Relaxed surfaces of SrAg (Pnma)

Miller indices refer to the conventional cell with roughly a = 41.3 Å, b = 4.8 Å, c = 6.4 Å. A slab's termination, or an adsorbate's site, needn't be the most stable one. Unless it was free, the lattice is the bulk crystal's, which may come from another functional.

A (10 1 0) slab with OH added as an adsorbate (60 Ag, 1 H, 1 O and 60 Sr atoms), relaxed in RPBE with the first 60 atoms held:
122
Lattice="6.5481 0 0 0 64.8478 0 0 0 22.9788" pbc="T T F"
Ag 5.671 5.743 6.627
Ag 0.678 12.233 6.63
Ag 5.688 18.714 6.623
Ag 4.135 25.201 6.616
Ag 5.699 31.688 6.63
Ag 4.151 38.167 6.627
Ag 2.596 44.657 6.63
Ag 4.134 51.138 6.623
Ag 5.687 57.625 6.616
Ag 4.123 64.112 6.63
Sr 4.167 2.686 6.784
Sr 5.709 9.18 6.769
Sr 0.642 15.657 6.785
Sr 5.65 22.144 6.776
Sr 4.194 28.632 6.781
Sr 5.655 35.11 6.784
Sr 4.113 41.604 6.769
Sr 2.632 48.08 6.785
Sr 4.172 54.568 6.776
Sr 5.628 61.056 6.781
Sr 0.851 0.037 7.466
Sr 2.403 6.529 7.458
Sr 3.956 13.007 7.468
Sr 2.409 19.498 7.457
Sr 0.865 25.984 7.459
Sr 2.423 32.461 7.466
Sr 0.871 38.953 7.458
Sr 5.866 45.431 7.468
Sr 0.865 51.922 7.457
Sr 2.409 58.408 7.459
Ag 0.829 3.487 7.593
Ag 2.382 9.973 7.585
Ag 3.981 16.456 7.592
Ag 2.429 22.942 7.589
Ag 0.861 29.426 7.6
Ag 2.445 35.911 7.593
Ag 0.892 42.396 7.585
Ag 5.841 48.88 7.592
Ag 0.845 55.366 7.589
Ag 2.413 61.85 7.6
Ag 0.757 8.523 9.633
Ag 4.055 21.493 9.635
Ag 2.517 40.947 9.633
Ag 5.767 53.917 9.635
Ag 5.722 2.031 9.657
Ag 5.637 15.003 9.656
Ag 5.758 27.979 9.651
Ag 4.1 34.455 9.657
Ag 4.185 47.427 9.656
Ag 4.064 60.403 9.651
Sr 5.723 5.471 9.899
Sr 0.69 11.953 9.901
Sr 5.637 18.445 9.896
Sr 4.129 24.931 9.897
Sr 5.703 31.405 9.9
Sr 4.099 37.895 9.899
Sr 2.584 44.377 9.901
Sr 4.185 50.869 9.896
Sr 5.693 57.355 9.897
Sr 4.119 63.829 9.9
Sr 2.385 2.847 10.587
Sr 3.975 9.354 10.581
Sr 2.449 15.833 10.581
Sr 0.842 22.321 10.582
Sr 2.424 28.794 10.586
Sr 0.911 35.28 10.583
Sr 5.854 41.77 10.58
Sr 0.825 48.25 10.581
Sr 2.428 54.732 10.58
Sr 0.839 61.205 10.567
Ag 2.373 6.306 10.808
Ag 4.029 12.788 10.844
Ag 2.447 19.279 10.82
Ag 0.795 25.751 10.826
Ag 2.49 32.236 10.842
Ag 0.909 38.727 10.821
Ag 5.796 45.203 10.844
Ag 0.825 51.693 10.819
Ag 2.468 58.162 10.818
Ag 0.765 64.657 10.852
Ag 5.608 63.069 12.764
Ag 0.757 4.859 12.875
Ag 5.669 11.351 12.897
Ag 4.1 17.829 12.885
Ag 5.688 24.31 12.883
Ag 4.118 30.791 12.895
Ag 2.564 37.277 12.888
Ag 4.166 43.754 12.896
Ag 5.719 50.233 12.885
Ag 4.118 56.703 12.881
Sr 0.713 8.317 13.008
Sr 5.676 14.786 13.018
Sr 4.122 21.275 13.014
Sr 5.686 27.749 13.019
Sr 4.134 34.23 13.02
Sr 2.589 40.722 13.011
Sr 4.148 47.191 13.019
Sr 5.693 53.672 13.013
Sr 4.091 60.124 13.025
Sr 5.819 1.718 13.29
Sr 3.981 5.699 13.662
Sr 2.441 12.146 13.706
Sr 0.89 18.634 13.69
Sr 2.354 25.104 13.693
Sr 0.897 31.587 13.7
Sr 5.904 38.078 13.688
Sr 0.839 44.546 13.707
Sr 2.38 51.033 13.689
Sr 0.899 57.484 13.689
Ag 0.808 60.884 13.849
Ag 2.639 2.753 13.855
Ag 3.978 9.104 13.859
Ag 2.392 15.576 13.86
Ag 0.849 22.049 13.858
Ag 2.416 28.533 13.873
Ag 0.851 35.019 13.861
Ag 5.871 41.496 13.856
Ag 0.883 47.978 13.858
Ag 2.416 54.443 13.858
Sr 2.177 64.055 13.873
O 0.585 0.583 14.973
H 0.61 0.895 15.89

A (10 1 0) slab (80 Ag and 80 Sr atoms), relaxed in r2SCAN+rVV10:
160
Lattice="6.3181 0 0 0 62.8545 0 0 0 25.878" pbc="T T F"
Ag 5.461 0.329 7.915
Sr 5.465 3.668 7.913
Ag 3.966 6.612 7.919
Sr 4.037 9.954 7.928
Ag 5.526 12.901 7.939
Sr 5.45 16.24 7.928
Ag 3.944 19.185 7.917
Sr 3.947 22.526 7.917
Ag 2.444 25.469 7.933
Sr 2.511 28.811 7.923
Ag 4.017 31.756 7.915
Sr 4.012 35.095 7.913
Ag 5.511 38.039 7.919
Sr 5.441 41.381 7.928
Ag 3.952 44.328 7.939
Sr 4.027 47.667 7.928
Ag 5.533 50.612 7.917
Sr 5.53 53.953 7.917
Ag 0.715 56.896 7.933
Sr 0.648 60.238 7.923
Sr 2.322 1.103 8.63
Sr 0.82 7.389 8.647
Sr 2.351 13.672 8.646
Sr 0.804 19.962 8.634
Sr 5.615 26.244 8.645
Sr 0.838 32.53 8.63
Sr 2.339 38.816 8.647
Sr 0.808 45.1 8.646
Sr 2.355 51.389 8.634
Sr 3.862 57.671 8.645
Ag 2.363 4.453 8.844
Ag 5.607 29.594 8.85
Ag 0.797 35.88 8.844
Ag 3.87 61.021 8.85
Ag 0.81 10.739 8.868
Ag 2.354 17.027 8.859
Ag 0.844 23.311 8.855
Ag 2.349 42.166 8.868
Ag 0.805 48.454 8.859
Ag 2.315 54.738 8.855
Ag 3.908 3.038 10.771
Ag 5.57 9.336 10.805
Ag 3.935 15.616 10.797
Ag 2.389 21.897 10.782
Ag 4.028 28.188 10.793
Ag 5.569 34.465 10.771
Ag 3.907 40.763 10.805
Ag 5.542 47.044 10.797
Ag 0.77 53.324 10.782
Ag 5.449 59.615 10.793
Sr 5.462 0.099 11.052
Sr 3.973 6.385 11.062
Sr 5.519 12.666 11.072
Sr 3.947 18.953 11.055
Sr 2.445 25.242 11.071
Sr 4.015 31.526 11.052
Sr 5.504 37.812 11.062
Sr 3.959 44.094 11.072
Sr 5.53 50.381 11.055
Sr 0.715 56.669 11.071
Sr 0.805 3.85 11.701
Sr 2.356 10.126 11.717
Sr 0.846 16.417 11.712
Sr 5.602 22.7 11.712
Sr 0.799 28.994 11.705
Sr 2.354 35.277 11.701
Sr 0.803 41.553 11.717
Sr 2.313 47.844 11.712
Sr 3.875 54.127 11.712
Sr 2.36 60.421 11.705
Ag 2.39 0.904 11.922
Ag 0.754 7.183 11.943
Ag 0.876 19.758 11.928
Ag 5.538 26.039 11.949
Ag 0.769 32.331 11.922
Ag 2.405 38.61 11.943
Ag 2.283 51.186 11.928
Ag 3.939 57.466 11.949
Ag 2.427 13.466 11.95
Ag 0.732 44.893 11.95
Ag 5.564 5.764 13.935
Ag 2.379 18.336 13.929
Ag 5.586 30.908 13.928
Ag 3.913 37.191 13.935
Ag 0.78 49.763 13.929
Ag 3.891 62.336 13.928
Ag 3.928 12.043 13.956
Ag 4.035 24.616 13.95
Ag 5.549 43.47 13.956
Ag 5.442 56.043 13.95
Sr 3.962 2.821 14.161
Sr 5.513 9.097 14.177
Sr 3.958 15.38 14.173
Sr 2.443 21.674 14.166
Sr 4.005 27.957 14.166
Sr 5.515 34.249 14.161
Sr 3.964 40.524 14.177
Sr 5.519 46.807 14.173
Sr 0.716 53.102 14.166
Sr 5.472 59.385 14.166
Sr 0.8 0.28 14.806
Sr 2.345 6.562 14.816
Sr 0.856 12.848 14.826
Sr 5.604 19.132 14.807
Sr 0.788 25.421 14.823
Sr 2.359 31.708 14.806
Sr 0.814 37.989 14.816
Sr 2.303 44.275 14.826
Sr 3.874 50.559 14.807
Sr 2.371 56.848 14.823
Ag 0.748 3.611 15.073
Ag 2.41 9.909 15.107
Ag 0.869 16.186 15.085
Ag 5.549 22.477 15.096
Ag 0.776 28.758 15.081
Ag 2.411 35.038 15.073
Ag 0.749 41.336 15.107
Ag 2.29 47.613 15.085
Ag 3.929 53.904 15.096
Ag 2.383 60.185 15.081
Ag 5.508 2.208 17.01
Ag 3.956 8.494 17.034
Ag 2.448 14.78 17.028
Ag 4.003 21.063 17.023
Ag 5.513 27.347 17.019
Ag 3.969 33.635 17.01
Ag 5.522 39.922 17.034
Ag 0.711 46.208 17.028
Ag 5.474 52.491 17.023
Ag 3.964 58.774 17.019
Sr 5.498 5.558 17.231
Sr 3.997 11.844 17.248
Sr 2.456 18.13 17.233
Sr 3.963 24.412 17.244
Sr 5.51 30.702 17.232
Sr 3.98 36.986 17.231
Sr 5.481 43.271 17.248
Sr 0.703 49.558 17.233
Sr 5.514 55.84 17.244
Sr 3.967 62.129 17.232
Ag 0.793 0.046 17.939
Ag 5.603 18.905 17.945
Sr 2.291 28.134 17.95
Ag 2.367 31.473 17.939
Ag 3.874 50.332 17.945
Sr 0.868 59.562 17.95
Sr 2.282 2.993 17.95
Ag 2.352 6.335 17.959
Sr 0.853 9.279 17.965
Ag 0.857 12.618 17.963
Sr 5.671 15.563 17.955
Sr 0.788 21.848 17.961
Ag 0.785 25.189 17.961
Sr 0.877 34.42 17.95
Ag 0.807 37.762 17.959
Sr 2.306 40.706 17.965
Ag 2.302 44.045 17.963
Sr 3.807 46.99 17.955
Sr 2.371 53.275 17.961
Ag 2.374 56.616 17.961

A (301) slab (40 Ag and 40 Sr atoms), relaxed in r2SCAN+rVV10:
80
Lattice="4.7336 0 0 0 45.4896 0 0 0 27.1449" pbc="T T F"
Sr 1.183 26.325 8.115
Sr 1.183 21.967 8.44
Ag 1.183 14.426 8.582
Sr 1.183 17.656 8.69
Sr 1.183 8.562 8.895
Ag 1.183 1.067 8.995
Sr 1.183 4.307 9.132
Sr 3.55 12.23 9.148
Ag 3.55 24.234 9.131
Sr 1.183 40.64 9.298
Ag 3.55 19.854 9.512
Ag 3.55 15.532 9.633
Sr 3.55 44.345 9.551
Sr 1.183 36.274 9.71
Ag 3.55 6.526 9.961
Ag 3.55 2.162 10.05
Sr 1.183 31.857 10.108
Ag 1.183 28.602 10.419
Ag 3.55 38.597 10.395
Ag 1.183 24.32 10.705
Ag 3.55 34.151 10.81
Ag 1.183 19.967 11.076
Ag 1.183 11.134 11.222
Ag 3.55 29.851 11.284
Sr 3.55 26.579 11.375
Ag 1.183 6.624 11.521
Ag 1.183 43.253 11.622
Sr 1.183 14.469 11.701
Sr 3.55 22.218 11.769
Ag 1.183 38.731 11.944
Sr 1.183 1.105 12.118
Sr 3.55 17.846 12.133
Sr 3.55 8.962 12.174
Ag 1.183 34.33 12.34
Sr 3.55 4.501 12.547
Ag 3.55 12.272 12.463
Sr 3.55 41.095 12.563
Ag 3.55 44.395 12.87
Sr 3.55 36.629 12.994
Sr 3.55 32.279 13.534
Sr 1.183 29.007 13.611
Sr 1.183 24.657 14.151
Ag 1.183 16.89 14.275
Sr 1.183 11.295 14.598
Sr 1.183 20.19 14.582
Ag 1.183 3.524 14.682
Ag 3.55 26.955 14.805
Sr 1.183 6.833 14.971
Sr 3.55 14.691 15.027
Sr 1.183 43.439 15.012
Ag 3.55 22.554 15.201
Sr 3.55 1.326 15.444
Sr 1.183 39.067 15.376
Ag 3.55 18.032 15.522
Ag 3.55 9.172 15.624
Sr 1.183 34.707 15.77
Ag 3.55 4.662 15.923
Ag 1.183 31.434 15.861
Ag 3.55 41.318 16.069
Ag 1.183 27.134 16.335
Ag 3.55 36.965 16.44
Ag 1.183 22.688 16.75
Ag 3.55 32.683 16.726
Sr 3.55 29.429 17.037
Ag 1.183 13.634 17.095
Ag 1.183 9.27 17.184
Sr 3.55 25.012 17.435
Ag 1.183 0.264 17.512
Sr 1.183 16.94 17.594
Ag 1.183 41.431 17.633
Sr 3.55 20.645 17.847
Sr 1.183 3.565 17.997
Sr 3.55 11.489 18.013
Ag 1.183 37.052 18.014
Ag 3.55 14.729 18.149
Sr 3.55 7.233 18.249
Sr 3.55 43.63 18.455
Ag 3.55 1.369 18.563
Sr 3.55 39.318 18.705
Sr 3.55 34.96 19.03

A (511) slab (60 Ag and 60 Sr atoms), relaxed in r2SCAN+rVV10:
120
Lattice="7.8947 0 0 -1.5983 45.4842 0 0 0 26.8294" pbc="T T F"
Ag 1.005 8.702 7.866
Sr 7.455 5.855 8.543
Ag 2.638 21.948 8.63
Ag -0.179 12.935 8.685
Ag 0.424 40.252 8.682
Ag 4.793 3.924 8.909
Sr 3.448 6.898 8.992
Sr 3.35 1.016 9.319
Sr 6.277 10.028 9.325
Sr 1.19 19.092 9.305
Sr -1.039 37.373 9.306
Ag 1.44 26.206 9.451
Ag 6.423 17.17 9.678
Ag 4.199 35.401 9.656
Ag -0.877 44.515 9.713
Ag 2.106 4.028 9.809
Sr 2.215 11.04 9.792
Sr 5.077 20.139 9.764
Sr 2.843 38.385 9.774
Sr 7.316 2.036 9.961
Sr 5.034 14.215 10.098
Sr 0.015 23.285 10.092
Sr 2.756 32.478 10.068
Sr 5.645 41.528 10.116
Ag 0.126 30.484 10.461
Ag 0.826 8.14 10.602
Ag 3.734 17.26 10.575
Sr 3.842 24.303 10.551
Ag 1.512 35.497 10.559
Ag 4.33 44.584 10.59
Sr 1.034 15.243 10.71
Sr -1.173 33.502 10.697
Sr 1.64 42.577 10.712
Sr 6.659 27.482 10.885
Ag 6.036 7.24 11.193
Ag 5.333 30.555 11.331
Ag -0.392 12.306 11.381
Ag 2.456 21.388 11.361
Ag 0.219 39.624 11.373
Sr 2.64 28.541 11.459
Sr 4.588 4.368 12.02
Ag 4.814 11.399 11.977
Ag -0.224 20.491 11.953
Ag 5.437 38.703 11.966
Ag 1.914 2.324 12.065
Ag 1.238 25.576 12.144
Sr 0.627 5.404 12.469
Ag 6.447 24.645 12.736
Sr 3.411 8.484 12.809
Ag 3.528 15.564 12.826
Sr 6.22 17.617 12.789
Ag 1.317 33.78 12.807
Sr 3.994 35.822 12.774
Ag 4.139 42.847 12.831
Sr -1.08 44.881 12.844
Sr 4.517 0.433 13.242
Sr 2.258 18.656 13.222
Sr 0.037 36.858 13.219
Ag 7.191 2.469 13.256
Sr 7.284 9.546 13.257
Sr 2.179 12.63 13.608
Sr 5.048 21.74 13.573
Ag 5.14 28.817 13.574
Sr -0.08 30.852 13.587
Sr 2.801 39.912 13.61
Sr 6.111 13.669 14.04
Ag 0.909 15.721 14.004
Sr 1.025 22.802 14.02
Sr 3.918 31.889 13.985
Ag 6.594 33.922 13.999
Ag 1.521 42.99 14.022
Ag 5.884 6.641 14.093
Sr -1.156 40.948 14.055
Sr 3.81 25.882 14.361
Ag 3.198 5.709 14.685
Sr -0.152 26.917 14.809
Ag 2.523 28.962 14.765
Ag 4.661 10.795 14.876
Ag -0.377 19.887 14.853
Ag 5.296 38.067 14.863
Sr 1.796 2.745 15.37
Ag 4.829 18.98 15.448
Ag 6.998 0.73 15.499
Ag 1.98 9.898 15.469
Ag 2.62 37.146 15.457
Ag 6.295 24.046 15.637
Sr 5.672 3.803 15.945
Sr 3.403 16.043 16.12
Sr 1.198 34.193 16.117
Sr 4.011 43.268 16.132
Ag 3.61 23.145 16.228
Ag 6.403 32.186 16.24
Sr 0.594 6.983 16.278
Ag 0.702 14.026 16.254
Ag 1.326 41.273 16.271
Ag 4.311 0.802 16.368
Sr 4.422 8.001 16.738
Sr -0.597 17.071 16.731
Sr 5.088 35.242 16.713
Sr 0.082 44.291 16.761
Sr 5.016 29.25 16.869
Sr 2.221 20.246 17.038
Ag 2.33 27.258 17.02
Sr 7.254 11.147 17.066
Ag 3.715 32.255 17.117
Sr -0.005 38.385 17.055
Ag 5.908 14.115 17.151
Ag -1.361 41.369 17.173
Ag 2.997 5.08 17.379
Sr 3.246 12.194 17.524
Sr 6.055 21.258 17.505
Sr 1.086 30.27 17.51
Sr 3.877 39.397 17.524
Sr 0.989 24.388 17.837
Ag -0.356 27.361 17.92
Ag 4.616 18.35 18.144
Ag 2.414 36.518 18.148
Ag 1.799 9.337 18.2
Sr 4.876 25.431 18.286
Ag 3.431 22.584 18.963

A (201) slab (40 Ag and 40 Sr atoms), relaxed in r2SCAN+rVV10:
80
Lattice="4.7336 0 0 0 43.2401 0 0 0 27.4559" pbc="T T F"
Sr 1.183 26.256 7.687
Sr 1.183 30.544 7.952
Sr 1.183 34.845 8.09
Ag 1.183 40.681 8.435
Ag 3.55 24.19 8.544
Ag 3.55 28.328 8.746
Sr 3.55 38.439 8.759
Sr 1.183 0.637 8.916
Ag 3.55 32.704 8.949
Sr 1.183 4.876 9.142
Ag 1.183 10.73 9.457
Ag 3.55 41.655 9.606
Sr 3.55 8.483 9.784
Sr 1.183 13.928 9.924
Ag 3.55 2.738 9.984
Sr 1.183 18.235 10.169
Sr 1.183 22.617 10.223
Ag 1.183 28.257 10.315
Ag 1.183 32.635 10.509
Ag 3.55 11.71 10.629
Ag 1.183 37.133 10.702
Ag 3.55 16.023 10.993
Sr 3.55 26.012 11.096
Ag 3.55 20.397 11.171
Sr 3.55 30.403 11.279
Sr 3.55 34.88 11.401
Ag 1.183 2.661 11.549
Sr 1.183 40.381 11.549
Ag 1.183 7.164 11.73
Ag 3.55 38.117 12.07
Sr 3.55 0.447 12.344
Sr 3.55 4.904 12.449
Sr 1.183 10.421 12.567
Ag 1.183 15.952 12.555
Ag 1.183 20.363 12.707
Ag 3.55 8.153 13.089
Ag 1.183 24.786 13.06
Sr 3.55 13.724 13.368
Sr 3.55 18.126 13.509
Sr 3.55 22.559 13.671
Sr 1.183 28.066 13.785
Sr 1.183 32.5 13.947
Sr 1.183 36.902 14.088
Ag 3.55 25.84 14.396
Ag 1.183 42.473 14.366
Ag 3.55 30.263 14.749
Ag 3.55 34.674 14.901
Sr 3.55 40.205 14.889
Sr 1.183 2.481 15.007
Sr 1.183 6.938 15.112
Ag 1.183 12.509 15.386
Ag 3.55 0.221 15.725
Ag 3.55 4.725 15.907
Sr 3.55 10.245 15.907
Sr 1.183 15.746 16.055
Sr 1.183 20.222 16.177
Ag 1.183 30.228 16.285
Sr 1.183 24.614 16.36
Ag 1.183 34.603 16.462
Ag 3.55 13.493 16.754
Ag 1.183 38.916 16.826
Ag 3.55 17.991 16.947
Ag 3.55 22.369 17.141
Sr 3.55 28.009 17.233
Sr 3.55 32.391 17.286
Ag 1.183 4.647 17.472
Sr 3.55 36.698 17.532
Sr 1.183 42.143 17.672
Ag 1.183 8.971 17.85
Ag 3.55 39.895 17.999
Sr 3.55 2.509 18.314
Sr 3.55 6.749 18.54
Ag 1.183 17.922 18.506
Sr 1.183 12.186 18.697
Ag 1.183 22.298 18.71
Ag 1.183 26.435 18.912
Ag 3.55 9.944 19.021
Sr 3.55 15.78 19.366
Sr 3.55 20.082 19.504
Sr 3.55 24.369 19.769

A (501) slab (60 Ag and 60 Sr atoms), relaxed in r2SCAN+rVV10:
120
Lattice="4.7336 0 0 0 52.0385 0 0 0 32.5168" pbc="T T F"
Sr 1.183 46.858 7.962
Sr 1.183 32.174 9.021
Sr 1.183 42.598 9.066
Sr 1.183 0.819 9.227
Sr 1.183 11.189 9.157
Ag 3.55 44.997 9.326
Ag 1.183 49.638 9.811
Sr 1.183 27.88 10.149
Sr 1.183 38.236 10.195
Sr 1.183 6.939 10.297
Sr 1.183 17.285 10.284
Ag 3.55 30.294 10.387
Ag 3.55 40.655 10.504
Ag 3.55 51.056 10.53
Ag 3.55 9.356 10.56
Ag 1.183 14.051 10.909
Ag 1.183 34.966 10.855
Ag 1.183 45.37 10.851
Ag 1.183 3.676 11.029
Sr 3.55 47.756 11.1
Sr 1.183 23.481 11.321
Ag 3.55 15.485 11.596
Ag 3.55 25.918 11.588
Ag 3.55 36.373 11.584
Ag 3.55 5.086 11.734
Ag 1.183 30.671 11.904
Ag 1.183 20.196 12.04
Ag 1.183 41.073 11.99
Ag 1.183 9.77 12.064
Sr 3.55 33.088 12.132
Sr 3.55 12.183 12.244
Sr 3.55 43.459 12.248
Sr 3.55 1.859 12.386
Ag 3.55 21.623 12.741
Sr 1.183 50.572 12.894
Ag 1.183 26.349 13.07
Sr 3.55 28.754 13.305
Sr 3.55 18.379 13.405
Sr 3.55 7.945 13.549
Sr 3.55 39.22 13.466
Sr 1.183 35.903 13.932
Sr 1.183 15.029 13.974
Sr 1.183 4.643 14.107
Sr 1.183 46.307 14.162
Ag 3.55 48.694 14.374
Sr 3.55 24.504 14.559
Ag 1.183 1.406 14.751
Sr 1.183 21.192 15.105
Sr 1.183 31.635 15.191
Sr 1.183 10.799 15.343
Sr 1.183 42.05 15.331
Ag 3.55 34.026 15.408
Ag 3.55 13.178 15.504
Ag 3.55 2.759 15.602
Ag 3.55 44.414 15.572
Ag 1.183 17.956 15.763
Ag 1.183 38.771 15.82
Ag 1.183 7.534 15.91
Ag 1.183 49.147 15.909
Sr 3.55 51.524 16.133
Sr 1.183 27.363 16.384
Ag 3.55 19.315 16.607
Ag 3.55 29.74 16.608
Ag 3.55 40.116 16.697
Ag 3.55 8.892 16.754
Ag 1.183 24.089 16.914
Ag 1.183 34.473 16.945
Ag 1.183 13.671 17.013
Ag 1.183 44.861 17.109
Sr 3.55 16.05 17.174
Sr 3.55 36.838 17.185
Sr 3.55 47.252 17.325
Sr 3.55 5.657 17.412
Ag 3.55 25.443 17.765
Sr 1.183 2.345 17.958
Ag 1.183 30.193 18.143
Sr 3.55 22.205 18.41
Sr 3.55 32.58 18.355
Sr 3.55 11.82 18.543
Sr 3.55 42.984 18.585
Sr 1.183 18.903 18.968
Sr 1.183 8.47 19.112
Sr 1.183 39.667 19.051
Sr 1.183 50.133 19.212
Ag 3.55 0.5 19.447
Sr 3.55 28.315 19.623
Ag 1.183 5.226 19.776
Sr 1.183 24.989 20.131
Sr 1.183 14.666 20.272
Sr 1.183 35.428 20.268
Sr 1.183 45.8 20.385
Ag 3.55 6.653 20.477
Ag 3.55 17.079 20.453
Ag 3.55 37.814 20.527
Ag 3.55 48.216 20.613
Ag 1.183 21.763 20.783
Ag 1.183 0.931 20.929
Ag 1.183 11.364 20.921
Ag 1.183 42.514 20.932
Sr 3.55 3.368 21.196
Sr 1.183 31.131 21.417
Ag 3.55 23.173 21.488
Ag 3.55 12.798 21.608
Ag 3.55 33.517 21.666
Ag 3.55 43.921 21.661
Ag 1.183 17.493 21.957
Ag 1.183 27.831 21.987
Ag 1.183 38.232 22.013
Ag 1.183 48.593 22.13
Sr 3.55 9.563 22.233
Sr 3.55 19.909 22.22
Sr 3.55 40.651 22.322
Sr 3.55 51.007 22.368
Ag 3.55 29.249 22.706
Ag 1.183 33.89 23.191
Sr 3.55 26.029 23.29
Sr 3.55 15.66 23.36
Sr 3.55 36.289 23.45
Sr 3.55 46.713 23.496
Sr 3.55 32.029 24.555

A (511) slab (60 Ag and 60 Sr atoms), relaxed in r2SCAN+rVV10:
120
Lattice="7.8947 0 0 -1.5983 45.4842 0 0 0 25.4199" pbc="T T F"
Sr 2.386 7.42 7.84
Ag 2.655 14.52 7.987
Ag 5.46 23.575 7.968
Ag 3.265 41.808 7.97
Ag 7.634 5.507 8.146
Sr 6.29 8.493 8.302
Ag 6.881 28.663 8.269
Sr 6.203 2.576 8.571
Sr 1.217 11.625 8.648
Sr 4.009 20.708 8.607
Sr 1.801 38.931 8.606
Ag 4.299 27.793 8.775
Ag 3.564 0.593 8.977
Ag 4.959 5.6 9.041
Ag 1.358 18.757 8.965
Ag -0.856 36.955 8.962
Sr 5.05 12.609 9.08
Sr 0.003 21.731 9.061
Sr 5.683 39.941 9.07
Sr 2.267 3.595 9.191
Sr -0.04 15.795 9.389
Sr 2.813 24.892 9.42
Sr 5.603 34.027 9.38
Sr 0.587 43.092 9.397
Ag 3.66 9.725 9.84
Ag 2.972 32.056 9.801
Ag 0.877 0.662 9.855
Ag 6.565 18.851 9.873
Sr 6.652 25.932 9.927
Ag 4.356 37.053 9.866
Sr 3.869 16.836 9.997
Sr 1.671 35.069 10.012
Sr 4.481 44.143 9.991
Sr 1.558 29.052 10.152
Ag 1.012 8.829 10.447
Ag 2.444 13.904 10.68
Ag 5.277 22.978 10.674
Ag 0.288 32.134 10.67
Ag 3.059 41.192 10.662
Sr 5.499 30.093 10.78
Ag 4.759 3.891 11.3
Sr 7.459 5.913 11.271
Ag -0.248 12.995 11.264
Ag 2.6 22.077 11.261
Ag 0.38 40.276 11.259
Ag 4.019 27.156 11.489
Sr 3.513 6.968 11.678
Sr 3.355 0.977 12.108
Sr 6.248 10.071 12.066
Ag 6.364 17.15 12.121
Sr 1.161 19.191 12.079
Ag 1.368 26.246 12.117
Ag 4.157 35.348 12.12
Sr -1.063 37.394 12.081
Ag -0.916 44.427 12.107
Sr 7.356 2.009 12.498
Ag 2.136 4.045 12.493
Sr 2.239 11.141 12.539
Sr 5.092 20.228 12.52
Sr 2.877 38.434 12.519
Sr 5.021 14.212 12.899
Sr -0.021 23.3 12.881
Ag 0.082 30.396 12.927
Sr 2.757 32.432 12.922
Sr 5.638 41.491 12.901
Ag 0.851 8.195 13.303
Sr 1.057 15.25 13.341
Ag 3.749 17.291 13.299
Sr -1.137 33.464 13.312
Ag 1.536 35.499 13.313
Sr 1.683 42.531 13.339
Ag 4.357 44.577 13.299
Sr 3.865 24.37 13.354
Sr 6.6 27.473 13.742
Ag 6.094 7.285 13.931
Sr 2.654 28.527 14.148
Ag 5.354 30.55 14.12
Ag -0.381 12.364 14.159
Ag 2.467 21.446 14.155
Ag 0.239 39.649 14.161
Sr 4.614 4.348 14.64
Ag 1.93 2.307 14.749
Ag 4.835 11.463 14.746
Ag -0.226 20.537 14.74
Ag 5.455 38.733 14.758
Ag 1.206 25.612 14.973
Sr 0.66 5.389 15.268
Sr 6.244 17.605 15.423
Sr 4.033 35.782 15.429
Sr -1.051 44.857 15.408
Sr 3.461 8.509 15.492
Ag 3.548 15.59 15.547
Ag 7.141 2.385 15.619
Ag 6.453 24.716 15.58
Ag 1.341 33.779 15.565
Ag 4.158 42.872 15.554
Sr 4.51 0.414 16.04
Sr 7.3 9.549 16
Sr 2.258 18.646 16.031
Sr 0.033 36.833 16.023
Sr -0.049 30.846 16.229
Sr 5.063 21.831 16.34
Sr 2.831 39.984 16.35
Sr 2.215 12.71 16.359
Ag 5.154 28.841 16.379
Ag 6.549 33.848 16.443
Ag 0.861 15.684 16.455
Ag 1.476 42.97 16.458
Ag 5.813 6.648 16.645
Sr 6.103 13.733 16.813
Sr 1.002 22.816 16.772
Sr 3.91 31.865 16.849
Sr -1.181 40.994 16.814
Sr 3.822 25.948 17.118
Ag 3.232 5.778 17.151
Ag 2.479 28.934 17.274
Ag -0.437 19.921 17.433
Ag 5.25 38.117 17.45
Ag 4.653 10.865 17.452
Sr -0.168 27.021 17.58

A (401) slab (40 Ag and 40 Sr atoms), relaxed in r2SCAN+rVV10 with the first 36 atoms held:
80
Lattice="4.7336 0 0 0 48.4637 0 0 0 28.189" pbc="T T F"
Sr 1.183 9.048 11.797
Sr 3.55 27.089 11.826
Ag 1.183 5.719 11.978
Sr 3.55 41.777 12.074
Ag 3.55 11.377 12.226
Sr 3.55 22.769 12.698
Sr 1.183 19.369 12.842
Sr 3.55 37.456 12.947
Ag 3.55 6.998 12.978
Ag 1.183 16.065 13.06
Sr 1.183 34.071 13.091
Sr 3.55 3.695 13.196
Sr 1.183 0.294 13.339
Ag 1.183 11.686 13.811
Sr 1.183 29.75 13.964
Ag 3.55 17.344 14.06
Sr 3.55 14.015 14.241
Sr 1.183 44.438 14.212
Ag 3.55 32.085 14.376
Ag 3.55 46.773 14.624
Sr 1.183 25.41 14.786
Ag 1.183 22.086 14.965
Sr 1.183 40.094 15.038
Sr 3.55 9.706 15.098
Sr 1.183 6.3 15.244
Ag 3.55 27.739 15.212
Ag 1.183 36.776 15.216
Ag 1.183 2.996 15.462
Ag 3.55 42.431 15.458
Ag 3.55 23.362 15.967
Ag 1.183 32.391 15.971
Sr 3.55 20.058 16.185
Ag 3.55 38.046 16.213
Ag 1.183 47.082 16.217
Sr 1.183 16.652 16.331
Sr 3.55 34.728 16.39
Sr 1.183 30.888 7.845
Sr 1.183 45.551 8.099
Sr 1.183 26.513 8.59
Sr 1.183 41.181 8.829
Ag 3.55 28.886 9.041
Ag 3.55 43.564 9.295
Sr 1.183 22.134 9.358
Sr 1.183 36.77 9.572
Ag 1.183 18.888 9.759
Ag 3.55 24.466 9.857
Ag 1.183 33.467 9.933
Sr 1.183 2.978 9.952
Ag 3.55 39.133 10.1
Ag 1.183 48.163 10.175
Ag 3.55 20.143 10.604
Ag 1.183 29.117 10.582
Sr 3.55 16.823 10.762
Ag 3.55 34.797 10.789
Ag 1.183 43.8 10.829
Ag 3.55 1.037 11.038
Sr 1.183 13.25 10.979
Sr 3.55 31.481 11.028
Sr 3.55 46.157 11.281
Ag 1.183 24.755 11.382
Ag 1.183 39.431 11.611
Ag 3.55 4.322 16.362
Sr 3.55 1.002 16.677
Ag 1.183 28.063 16.744
Ag 1.183 42.681 17.006
Sr 1.183 12.295 17.159
Sr 3.55 30.411 17.216
Ag 1.183 8.953 17.401
Sr 3.55 45.056 17.451
Ag 3.55 14.651 17.612
Sr 3.55 26.176 18.044
Sr 3.55 40.701 18.22
Ag 3.55 10.286 18.265
Sr 1.183 22.59 18.269
Ag 1.183 19.267 18.425
Sr 3.55 7.006 18.474
Ag 1.183 14.893 19.149
Ag 3.55 20.512 19.274
Sr 3.55 17.248 19.661
Sr 3.55 12.917 20.331
